Relaxed structures from a DFT study of Al(Me-amd)(C2H5)2 adsorbed on Al-terminated RuAl(100)

They can include metastable forms and reference structures, such as a clean host or a free molecule. Learned potentials proposed many of the starting structures, and made any amorphous part.

A slab (Al73C8H19N2Ru54), relaxed in rev-vdW-DF2 with the first 72 atoms held:
156
Lattice="12.6974 0 0 0 12.6974 0 0 0 27.5" pbc="T T F"
Al 0 0 6
Al 4.233 0 6
Al 8.465 0 6
Al 2.116 2.116 6
Al 6.349 2.116 6
Al 10.581 2.116 6
Al 0 4.233 6
Al 4.233 4.233 6
Al 8.465 4.233 6
Al 2.116 6.349 6
Al 6.349 6.349 6
Al 10.581 6.349 6
Al 0 8.465 6
Al 4.233 8.465 6
Al 8.465 8.465 6
Al 2.116 10.581 6
Al 6.349 10.581 6
Al 10.581 10.581 6
Ru 2.116 0 7.496
Ru 6.349 0 7.496
Ru 10.581 0 7.496
Ru 0 2.116 7.496
Ru 4.233 2.116 7.496
Ru 8.465 2.116 7.496
Ru 2.116 4.233 7.496
Ru 6.349 4.233 7.496
Ru 10.581 4.233 7.496
Ru 0 6.349 7.496
Ru 4.233 6.349 7.496
Ru 8.465 6.349 7.496
Ru 2.116 8.465 7.496
Ru 6.349 8.465 7.496
Ru 10.581 8.465 7.496
Ru 0 10.581 7.496
Ru 4.233 10.581 7.496
Ru 8.465 10.581 7.496
Al 0 0 8.993
Al 4.233 0 8.993
Al 8.465 0 8.993
Al 2.116 2.116 8.993
Al 6.349 2.116 8.993
Al 10.581 2.116 8.993
Al 0 4.233 8.993
Al 4.233 4.233 8.993
Al 8.465 4.233 8.993
Al 2.116 6.349 8.993
Al 6.349 6.349 8.993
Al 10.581 6.349 8.993
Al 0 8.465 8.993
Al 4.233 8.465 8.993
Al 8.465 8.465 8.993
Al 2.116 10.581 8.993
Al 6.349 10.581 8.993
Al 10.581 10.581 8.993
Ru 2.116 0 10.489
Ru 6.349 0 10.489
Ru 10.581 0 10.489
Ru 0 2.116 10.489
Ru 4.233 2.116 10.489
Ru 8.465 2.116 10.489
Ru 2.116 4.233 10.489
Ru 6.349 4.233 10.489
Ru 10.581 4.233 10.489
Ru 0 6.349 10.489
Ru 4.233 6.349 10.489
Ru 8.465 6.349 10.489
Ru 2.116 8.465 10.489
Ru 6.349 8.465 10.489
Ru 10.581 8.465 10.489
Ru 0 10.581 10.489
Ru 4.233 10.581 10.489
Ru 8.465 10.581 10.489
Al 8.465 0.015 11.944
Al 2.119 2.11 11.944
Al 10.578 2.115 11.948
Al 12.694 4.234 11.94
Al 2.107 6.349 11.941
Al 4.239 8.468 11.944
Al 12.688 8.465 11.95
Al 2.116 10.584 11.948
Al 0.001 12.693 11.948
Al 4.234 12.695 11.949
Al 6.351 2.126 11.957
Al 4.252 4.23 11.95
Al 8.458 4.267 11.992
Al 6.381 6.343 11.999
Al 10.545 6.353 11.995
Al 8.468 8.436 11.98
Al 6.343 10.576 11.95
Al 10.586 10.568 11.954
Ru 6.35 0.001 13.536
Ru 0.005 2.106 13.499
Ru 4.232 2.106 13.506
Ru 8.467 2.122 13.523
Ru 2.116 4.225 13.503
Ru 10.572 4.241 13.499
Ru 4.215 6.347 13.499
Ru 12.689 6.346 13.518
Ru 2.112 8.466 13.508
Ru 6.347 8.453 13.53
Ru 0.003 10.583 13.514
Ru 4.229 10.587 13.517
Ru 8.467 10.615 13.486
Ru 2.117 12.695 13.534
Ru 10.585 12.694 13.53
Ru 6.378 4.245 13.566
Ru 10.584 8.435 13.554
Ru 8.452 6.365 13.902
Al 4.231 4.217 14.736
Al 12.694 4.213 14.725
Al 2.11 6.344 14.75
Al 4.224 8.473 14.742
Al 4.233 -0.001 14.776
Al 8.47 0.016 14.774
Al 2.118 2.118 14.765
Al 6.342 2.127 14.766
Al 10.597 2.128 14.751
Al 0.004 8.471 14.76
Al 8.47 8.613 14.781
Al 2.116 10.574 14.772
Al 6.346 10.568 14.762
Al 10.587 10.566 14.763
Al 0.001 12.695 14.772
Al 8.533 4.145 14.91
Al 6.168 6.341 14.93
Al 10.68 6.289 14.967
Al 8.175 6.447 16.487
H 5.364 5.482 17.022
N 10.818 5.773 16.963
N 8.814 4.61 17.086
C 6.092 6.297 17.194
H 4.435 7.721 17.185
H 12.281 7.231 17.271
H 6.988 3.639 17.414
C 10.102 4.819 17.533
H 0.19 5.587 17.527
H 9.774 8.185 17.578
C 12.012 6.244 17.674
H 5.969 8.44 17.705
H 8.124 8.758 17.7
H 8.395 2.628 17.783
C 5.361 7.525 17.757
C 8.749 7.853 17.82
C 7.995 3.653 17.851
H 6.694 5.872 18.024
H 10.476 2.889 18.349
C 10.648 3.942 18.622
H 11.723 4.086 18.763
H 11.819 6.357 18.753
H 5.05 7.382 18.806
H 7.91 3.937 18.914
C 8.69 7.408 19.291
H 9.325 6.524 19.474
H 10.14 4.11 19.585
H 7.667 7.14 19.602
H 9.036 8.195 19.982

A slab (Al73C8H19N2Ru54), relaxed in rev-vdW-DF2 with the first 72 atoms held:
156
Lattice="12.6974 0 0 0 12.6974 0 0 0 27.5" pbc="T T F"
Al 0 0 6
Al 4.233 0 6
Al 8.465 0 6
Al 2.116 2.116 6
Al 6.349 2.116 6
Al 10.581 2.116 6
Al 0 4.233 6
Al 4.233 4.233 6
Al 8.465 4.233 6
Al 2.116 6.349 6
Al 6.349 6.349 6
Al 10.581 6.349 6
Al 0 8.465 6
Al 4.233 8.465 6
Al 8.465 8.465 6
Al 2.116 10.581 6
Al 6.349 10.581 6
Al 10.581 10.581 6
Ru 2.116 0 7.496
Ru 6.349 0 7.496
Ru 10.581 0 7.496
Ru 0 2.116 7.496
Ru 4.233 2.116 7.496
Ru 8.465 2.116 7.496
Ru 2.116 4.233 7.496
Ru 6.349 4.233 7.496
Ru 10.581 4.233 7.496
Ru 0 6.349 7.496
Ru 4.233 6.349 7.496
Ru 8.465 6.349 7.496
Ru 2.116 8.465 7.496
Ru 6.349 8.465 7.496
Ru 10.581 8.465 7.496
Ru 0 10.581 7.496
Ru 4.233 10.581 7.496
Ru 8.465 10.581 7.496
Al 0 0 8.993
Al 4.233 0 8.993
Al 8.465 0 8.993
Al 2.116 2.116 8.993
Al 6.349 2.116 8.993
Al 10.581 2.116 8.993
Al 0 4.233 8.993
Al 4.233 4.233 8.993
Al 8.465 4.233 8.993
Al 2.116 6.349 8.993
Al 6.349 6.349 8.993
Al 10.581 6.349 8.993
Al 0 8.465 8.993
Al 4.233 8.465 8.993
Al 8.465 8.465 8.993
Al 2.116 10.581 8.993
Al 6.349 10.581 8.993
Al 10.581 10.581 8.993
Ru 2.116 0 10.489
Ru 6.349 0 10.489
Ru 10.581 0 10.489
Ru 0 2.116 10.489
Ru 4.233 2.116 10.489
Ru 8.465 2.116 10.489
Ru 2.116 4.233 10.489
Ru 6.349 4.233 10.489
Ru 10.581 4.233 10.489
Ru 0 6.349 10.489
Ru 4.233 6.349 10.489
Ru 8.465 6.349 10.489
Ru 2.116 8.465 10.489
Ru 6.349 8.465 10.489
Ru 10.581 8.465 10.489
Ru 0 10.581 10.489
Ru 4.233 10.581 10.489
Ru 8.465 10.581 10.489
Al 4.233 0.009 11.941
Al 12.694 0 11.949
Al 6.347 2.12 11.94
Al 10.586 2.115 11.948
Al 8.467 4.236 11.947
Al 10.566 6.348 11.944
Al 0.005 8.47 11.95
Al 2.113 10.575 11.944
Al 10.584 10.58 11.949
Al 8.471 12.695 11.944
Al 2.116 2.126 11.95
Al 0.014 4.227 11.954
Al 4.228 4.268 11.995
Al 2.145 6.345 11.98
Al 6.314 6.357 11.991
Al 4.238 8.433 11.999
Al 8.455 8.462 11.957
Al 6.351 10.562 11.95
Ru 2.115 0.005 13.509
Ru 6.356 -0.001 13.503
Ru 10.583 -0.001 13.534
Ru -0.001 2.114 13.515
Ru 4.236 2.125 13.519
Ru 8.476 2.111 13.499
Ru 6.341 4.242 13.497
Ru 10.586 4.229 13.53
Ru 8.46 6.347 13.521
Ru 12.664 6.347 13.485
Ru 2.128 8.466 13.529
Ru 10.58 8.463 13.536
Ru 4.234 10.599 13.499
Ru 8.475 10.582 13.506
Ru 12.692 10.585 13.517
Ru 2.147 4.23 13.555
Ru 6.335 8.436 13.567
Ru 4.216 6.361 13.904
Al 4.237 0.006 14.75
Al 6.37 2.121 14.723
Al 2.108 10.59 14.741
Al 6.364 10.583 14.737
Al 0.007 0 14.772
Al 2.112 2.113 14.763
Al 10.584 2.115 14.772
Al 0.016 4.226 14.763
Al 8.454 4.218 14.75
Al 1.968 6.344 14.781
Al 10.565 6.344 14.774
Al 0.013 8.468 14.762
Al 8.454 8.472 14.765
Al 10.582 10.58 14.776
Al 8.463 12.696 14.765
Al 6.438 6.283 14.911
Al 4.238 8.646 14.93
Al 4.298 4.133 14.969
Al 4.136 6.638 16.487
N 4.841 3.995 16.964
H 5.066 9.462 17.026
N 5.981 6.014 17.078
C 4.264 8.719 17.196
H 2.822 10.361 17.19
H 3.416 2.502 17.276
H 6.914 7.858 17.417
H 5.072 1.931 17.531
C 5.791 4.723 17.526
H 2.426 5.014 17.586
C 4.397 2.793 17.677
H 1.831 6.655 17.716
H 2.114 8.813 17.683
C 2.746 6.042 17.827
H 7.96 6.471 17.764
C 6.926 6.847 17.844
C 3.022 9.43 17.753
H 4.698 8.125 18.026
H 7.73 4.402 18.349
C 6.682 4.188 18.61
H 6.574 3.106 18.729
H 4.283 2.985 18.756
H 3.148 9.729 18.808
H 6.649 6.915 18.91
C 3.202 6.105 19.294
H 4.097 5.482 19.468
H 6.488 4.669 19.581
H 3.459 7.13 19.606
H 2.426 5.745 19.992

A slab (Al73C8H19N2Ru54), relaxed in rev-vdW-DF2 with the first 72 atoms held:
156
Lattice="12.6974 0 0 0 12.6974 0 0 0 27.5" pbc="T T F"
Al 0 0 6
Al 4.233 0 6
Al 8.465 0 6
Al 2.116 2.116 6
Al 6.349 2.116 6
Al 10.581 2.116 6
Al 0 4.233 6
Al 4.233 4.233 6
Al 8.465 4.233 6
Al 2.116 6.349 6
Al 6.349 6.349 6
Al 10.581 6.349 6
Al 0 8.465 6
Al 4.233 8.465 6
Al 8.465 8.465 6
Al 2.116 10.581 6
Al 6.349 10.581 6
Al 10.581 10.581 6
Ru 2.116 0 7.496
Ru 6.349 0 7.496
Ru 10.581 0 7.496
Ru 0 2.116 7.496
Ru 4.233 2.116 7.496
Ru 8.465 2.116 7.496
Ru 2.116 4.233 7.496
Ru 6.349 4.233 7.496
Ru 10.581 4.233 7.496
Ru 0 6.349 7.496
Ru 4.233 6.349 7.496
Ru 8.465 6.349 7.496
Ru 2.116 8.465 7.496
Ru 6.349 8.465 7.496
Ru 10.581 8.465 7.496
Ru 0 10.581 7.496
Ru 4.233 10.581 7.496
Ru 8.465 10.581 7.496
Al 0 0 8.993
Al 4.233 0 8.993
Al 8.465 0 8.993
Al 2.116 2.116 8.993
Al 6.349 2.116 8.993
Al 10.581 2.116 8.993
Al 0 4.233 8.993
Al 4.233 4.233 8.993
Al 8.465 4.233 8.993
Al 2.116 6.349 8.993
Al 6.349 6.349 8.993
Al 10.581 6.349 8.993
Al 0 8.465 8.993
Al 4.233 8.465 8.993
Al 8.465 8.465 8.993
Al 2.116 10.581 8.993
Al 6.349 10.581 8.993
Al 10.581 10.581 8.993
Ru 2.116 0 10.489
Ru 6.349 0 10.489
Ru 10.581 0 10.489
Ru 0 2.116 10.489
Ru 4.233 2.116 10.489
Ru 8.465 2.116 10.489
Ru 2.116 4.233 10.489
Ru 6.349 4.233 10.489
Ru 10.581 4.233 10.489
Ru 0 6.349 10.489
Ru 4.233 6.349 10.489
Ru 8.465 6.349 10.489
Ru 2.116 8.465 10.489
Ru 6.349 8.465 10.489
Ru 10.581 8.465 10.489
Ru 0 10.581 10.489
Ru 4.233 10.581 10.489
Ru 8.465 10.581 10.489
Al 4.223 0 11.94
Al 6.356 2.12 11.943
Al 4.232 4.236 11.948
Al 2.117 6.343 11.947
Al 6.35 6.347 11.949
Al 10.581 6.363 11.945
Al 4.235 8.458 11.943
Al 12.693 8.465 11.948
Al 2.111 10.583 11.939
Al 6.369 10.578 11.948
Al 12.661 0.004 11.997
Al 2.105 2.117 11.951
Al 10.585 2.087 11.982
Al 0.005 4.218 11.955
Al 8.46 4.227 11.95
Al 8.468 8.475 11.957
Al 10.574 10.616 11.992
Al 8.499 12.692 12
Ru 4.229 2.118 13.507
Ru 8.466 2.104 13.532
Ru 2.118 4.233 13.515
Ru 6.344 4.239 13.515
Ru 10.583 4.264 13.488
Ru 0.003 6.346 13.529
Ru 4.233 6.347 13.534
Ru 8.466 6.35 13.536
Ru 2.121 8.452 13.498
Ru 6.348 8.455 13.506
Ru 10.583 8.47 13.523
Ru 4.234 10.573 13.499
Ru 12.685 10.591 13.501
Ru 2.107 12.694 13.517
Ru 6.334 12.696 13.495
Ru 0.001 2.084 13.562
Ru 8.494 10.595 13.564
Ru 10.572 0.017 13.918
Al 6.342 2.124 14.739
Al 2.114 10.558 14.715
Al 6.346 10.567 14.734
Al 4.229 12.692 14.742
Al 2.123 2.12 14.762
Al 10.585 2.267 14.792
Al 0.006 4.221 14.761
Al 4.232 4.225 14.772
Al 8.46 4.221 14.76
Al 2.117 6.345 14.773
Al 6.349 6.348 14.775
Al 10.585 6.363 14.775
Al 0.015 8.477 14.753
Al 4.234 8.468 14.765
Al 8.457 8.476 14.766
Al 10.642 10.492 14.912
Al 8.285 12.69 14.934
Al 0.106 12.63 14.982
Al 10.295 0.115 16.501
H 7.479 11.789 17.021
N 0.276 12.054 16.977
H 6.432 1.269 17.141
N 10.911 10.991 17.117
H 1.945 0.598 17.208
C 8.167 12.641 17.179
H 0.033 2.228 17.426
H 10.132 2.516 17.388
H 9.054 10.076 17.441
H 2.329 11.579 17.411
C 12.214 11.131 17.544
H 7.925 2.091 17.636
C 1.563 12.351 17.617
C 7.371 1.145 17.713
C 10.652 1.627 17.809
H 10.425 9.015 17.791
C 10.062 10.053 17.874
H 8.785 12.268 18.02
C 12.044 2.066 18.273
H 12.441 9.177 18.378
C 0.03 10.212 18.616
H 10.037 1.386 18.698
H 1.118 10.252 18.709
H 1.458 12.465 18.707
H 7.072 1.014 18.767
H 12.006 3.009 18.845
H 12.504 1.312 18.929
H 9.989 10.323 18.942
H 12.283 10.451 19.596

A slab (Al73C8H19N2Ru54), relaxed in rev-vdW-DF2 with the first 72 atoms held:
156
Lattice="12.6974 0 0 0 12.6974 0 0 0 27.5" pbc="T T F"
Al 0 0 6
Al 4.233 0 6
Al 8.465 0 6
Al 2.116 2.116 6
Al 6.349 2.116 6
Al 10.581 2.116 6
Al 0 4.233 6
Al 4.233 4.233 6
Al 8.465 4.233 6
Al 2.116 6.349 6
Al 6.349 6.349 6
Al 10.581 6.349 6
Al 0 8.465 6
Al 4.233 8.465 6
Al 8.465 8.465 6
Al 2.116 10.581 6
Al 6.349 10.581 6
Al 10.581 10.581 6
Ru 2.116 0 7.496
Ru 6.349 0 7.496
Ru 10.581 0 7.496
Ru 0 2.116 7.496
Ru 4.233 2.116 7.496
Ru 8.465 2.116 7.496
Ru 2.116 4.233 7.496
Ru 6.349 4.233 7.496
Ru 10.581 4.233 7.496
Ru 0 6.349 7.496
Ru 4.233 6.349 7.496
Ru 8.465 6.349 7.496
Ru 2.116 8.465 7.496
Ru 6.349 8.465 7.496
Ru 10.581 8.465 7.496
Ru 0 10.581 7.496
Ru 4.233 10.581 7.496
Ru 8.465 10.581 7.496
Al 0 0 8.993
Al 4.233 0 8.993
Al 8.465 0 8.993
Al 2.116 2.116 8.993
Al 6.349 2.116 8.993
Al 10.581 2.116 8.993
Al 0 4.233 8.993
Al 4.233 4.233 8.993
Al 8.465 4.233 8.993
Al 2.116 6.349 8.993
Al 6.349 6.349 8.993
Al 10.581 6.349 8.993
Al 0 8.465 8.993
Al 4.233 8.465 8.993
Al 8.465 8.465 8.993
Al 2.116 10.581 8.993
Al 6.349 10.581 8.993
Al 10.581 10.581 8.993
Ru 2.116 0 10.489
Ru 6.349 0 10.489
Ru 10.581 0 10.489
Ru 0 2.116 10.489
Ru 4.233 2.116 10.489
Ru 8.465 2.116 10.489
Ru 2.116 4.233 10.489
Ru 6.349 4.233 10.489
Ru 10.581 4.233 10.489
Ru 0 6.349 10.489
Ru 4.233 6.349 10.489
Ru 8.465 6.349 10.489
Ru 2.116 8.465 10.489
Ru 6.349 8.465 10.489
Ru 10.581 8.465 10.489
Ru 0 10.581 10.489
Ru 4.233 10.581 10.489
Ru 8.465 10.581 10.489
Al 8.467 -0.001 11.949
Al 2.126 2.114 11.941
Al 10.579 2.114 11.946
Al 12.696 4.238 11.944
Al 10.59 6.346 11.947
Al 8.469 8.467 11.938
Al 6.344 10.585 11.946
Al 10.585 10.583 11.947
Al 12.694 12.689 11.944
Al 4.235 0.005 11.96
Al 6.341 2.119 11.954
Al 4.239 4.24 11.97
Al 8.453 4.231 11.953
Al 6.34 6.34 11.951
Al 2.118 6.38 11.994
Al 0.029 8.463 11.979
Al 4.198 8.467 11.995
Al 2.123 10.552 11.98
Ru 2.116 0.019 13.497
Ru 6.35 -0.001 13.505
Ru 8.468 2.114 13.52
Ru 12.695 2.104 13.504
Ru 2.131 4.214 13.488
Ru 6.321 4.227 13.541
Ru 10.572 4.228 13.515
Ru 0.018 6.354 13.523
Ru 4.213 6.363 13.53
Ru 8.473 6.35 13.513
Ru 6.365 8.47 13.484
Ru 10.566 8.465 13.505
Ru 0.009 10.569 13.515
Ru 4.233 10.564 13.545
Ru 8.476 10.582 13.525
Ru 10.581 12.695 13.522
Ru 4.231 2.148 13.575
Ru 2.137 8.44 14.014
Al 0 4.215 14.72
Al 6.346 6.343 14.729
Al 4.238 0.006 14.762
Al 8.462 0 14.771
Al 2.105 2.13 14.77
Al 6.358 2.104 14.761
Al 10.584 2.115 14.766
Al 8.447 4.235 14.76
Al 10.593 6.34 14.757
Al 8.452 8.463 14.767
Al 12.577 8.464 14.819
Al 6.363 10.589 14.755
Al 10.594 10.585 14.773
Al 2.116 10.709 14.808
Al 12.694 12.692 14.762
Al 4.204 4.301 14.944
Al 2.11 6.15 14.925
Al 4.414 8.451 14.916
Al 2.43 8.275 16.589
H 5.384 8.138 16.812
N 2.194 6.088 16.936
N 4.082 4.655 16.953
H 0.117 6.446 17.02
H 5.735 3.376 17.084
C 4.43 8.442 17.296
H 0.601 10.912 17.273
H 4.682 10.622 17.384
H 0.594 4.834 17.597
C 3.196 5.38 17.602
C 0.877 5.903 17.598
C 5.122 3.994 17.754
H 4.299 7.615 18.02
H 0.343 8.578 18.102
C 1.351 9.033 18.108
C 4.696 9.75 18.06
C 1.181 10.561 18.145
H 2.142 11.097 18.129
H 5.795 4.725 18.231
H 4.691 3.344 18.531
H 0.851 6.275 18.632
H 5.679 9.742 18.562
H 3.935 9.926 18.833
H 0.634 10.902 19.042
C 3.233 5.462 19.11
H 1.816 8.69 19.054
H 4.265 5.561 19.47
H 2.659 6.319 19.477
H 2.819 4.548 19.569
